Relaxed crystal structures

Sr2ZnS3 (Pnma), relaxed in HSE06:
{"group": "Pnma", "cell": {"a": 8.492, "b": 4.074, "c": 16.438}, "sites": [["Sr", "4c", 0.0803, 0.25, 0.2154], ["Sr", "4c", 0.2413, 0.25, 0.9584], ["Zn", "4c", 0.1265, 0.25, 0.6335], ["S", "4c", 0.0086, 0.25, 0.401], ["S", "4c", 0.1808, 0.25, 0.7738], ["S", "4c", 0.3736, 0.25, 0.5721]]}

Ba2SrO3 (Pnma), relaxed in HSE06:
{"group": "Pnma", "cell": {"a": 10.821, "b": 3.817, "c": 11.498}, "sites": [["Ba", "4c", 0.125, 0.25, 0.2499], ["Sr", "4c", 0.12, 0.25, 0.5818], ["Ba", "4c", 0.1303, 0.25, 0.9171], ["O", "4c", 0.3764, 0.25, 0.2411], ["O", "4c", 0.368, 0.25, 0.5806], ["O", "4c", 0.3805, 0.25, 0.9253]]}

Sr3ONF (Pnma), relaxed in HSE06:
{"group": "Pnma", "cell": {"a": 7.458, "b": 3.722, "c": 15.774}, "sites": [["Sr", "4c", 0.124, 0.25, 0.2439], ["Sr", "4c", 0.1425, 0.25, 0.5892], ["Sr", "4c", 0.1043, 0.25, 0.9182], ["N", "4c", 0.134, 0.25, 0.0844], ["O", "4c", 0.1248, 0.25, 0.7488], ["F", "4c", 0.1212, 0.25, 0.4169]]}

Sr2CaONF (Pnma), relaxed in HSE06:
{"group": "Pnma", "cell": {"a": 7.282, "b": 3.658, "c": 15.48}, "sites": [["Ca", "4c", 0.125, 0.25, 0.2403], ["Sr", "4c", 0.135, 0.25, 0.5927], ["Sr", "4c", 0.1058, 0.25, 0.9157], ["N", "4c", 0.137, 0.25, 0.0891], ["O", "4c", 0.1198, 0.25, 0.7502], ["F", "4c", 0.1258, 0.25, 0.4081]]}

Sr2CaONH (Pnma), relaxed in HSE06:
{"group": "Pnma", "cell": {"a": 7.313, "b": 3.672, "c": 15.57}, "sites": [["Ca", "4c", 0.121, 0.25, 0.2395], ["Sr", "4c", 0.137, 0.25, 0.5938], ["Sr", "4c", 0.1051, 0.25, 0.916], ["N", "4c", 0.1359, 0.25, 0.0892], ["O", "4c", 0.1172, 0.25, 0.7505], ["H", "4c", 0.1254, 0.25, 0.4087]]}

BaSr2ONF (Pnma), relaxed in HSE06:
{"group": "Pnma", "cell": {"a": 7.651, "b": 3.796, "c": 16.041}, "sites": [["Sr", "4c", 0.1278, 0.25, 0.244], ["Ba", "4c", 0.1347, 0.25, 0.5863], ["Sr", "4c", 0.0986, 0.25, 0.9154], ["N", "4c", 0.138, 0.25, 0.0851], ["O", "4c", 0.119, 0.25, 0.751], ["F", "4c", 0.1604, 0.25, 0.4053]]}

BaSr2ONF (Pnma), no spin, relaxed in HSE06:
{"group": "Pnma", "cell": {"a": 7.622, "b": 3.774, "c": 16.361}, "sites": [["Sr", "4c", 0.1252, 0.25, 0.2433], ["Sr", "4c", 0.1444, 0.25, 0.5927], ["Ba", "4c", 0.1147, 0.25, 0.9161], ["N", "4c", 0.129, 0.25, 0.09], ["O", "4c", 0.1195, 0.25, 0.7438], ["F", "4c", 0.0933, 0.25, 0.4189]]}

BaSrCaONF (Pnma), relaxed in HSE06:
{"group": "Pnma", "cell": {"a": 7.528, "b": 3.704, "c": 15.597}, "sites": [["Sr", "4c", 0.1257, 0.25, 0.2449], ["Ba", "4c", 0.1361, 0.25, 0.5829], ["Ca", "4c", 0.0901, 0.25, 0.918], ["N", "4c", 0.1317, 0.25, 0.08], ["O", "4c", 0.1178, 0.25, 0.7537], ["F", "4c", 0.1749, 0.25, 0.4066]]}

Sr2AlO2N (Pnma), relaxed in HSE06:
{"group": "Pnma", "cell": {"a": 6.759, "b": 3.38, "c": 15.925}, "sites": [["Sr", "4c", 0.0565, 0.25, 0.2147], ["Sr", "4c", 0.2386, 0.25, 0.9713], ["Al", "4c", 0.1202, 0.25, 0.6275], ["N", "4c", 1.0014, 0.25, 0.3995], ["O", "4c", 0.1772, 0.25, 0.7373], ["O", "4c", 0.3696, 0.25, 0.5806]]}

SrCa2ONF (Pnma), relaxed in HSE06:
{"group": "Pnma", "cell": {"a": 7.137, "b": 3.586, "c": 14.932}, "sites": [["Ca", "4c", 0.1229, 0.25, 0.2417], ["Sr", "4c", 0.1357, 0.25, 0.5886], ["Ca", "4c", 0.0957, 0.25, 0.9177], ["N", "4c", 0.1309, 0.25, 0.0839], ["O", "4c", 0.1228, 0.25, 0.7533], ["F", "4c", 0.1363, 0.25, 0.4095]]}

Sr3ONF (Imm2), relaxed in HSE06:
{"group": "Imm2", "cell": {"a": 3.718, "b": 5.236, "c": 11.237}, "sites": [["Sr", "2a", 0, 0, 0.988], ["Sr", "2a", 0, 0, 0.353], ["Sr", "2a", 0, 0, 0.6757], ["O", "2b", 0, 0.5, 0.0045], ["N", "2b", 0, 0.5, 0.3353], ["F", "2b", 0, 0.5, 0.6709]]}

Sr3ONF (P21/m), relaxed in HSE06:
{"group": "P2_1/m", "cell": {"a": 7.453, "b": 3.722, "c": 15.826, "beta": 90.04}, "sites": [["Sr", "2e", 0.3557, 0.75, 0.0926], ["Sr", "2e", 0.8932, 0.75, 0.0774], ["Sr", "2e", 0.145, 0.25, 0.2517], ["Sr", "2e", 0.6073, 0.25, 0.2591], ["Sr", "2e", 0.3744, 0.75, 0.4171], ["Sr", "2e", 0.8745, 0.75, 0.4234], ["N", "2e", 0.1248, 0.25, 0.0849], ["N", "2e", 0.3838, 0.75, 0.254], ["F", "2e", 0.6261, 0.25, 0.0874], ["F", "2e", 0.872, 0.75, 0.2567], ["O", "2e", 0.1174, 0.25, 0.4203], ["O", "2e", 0.6329, 0.25, 0.4179]]}
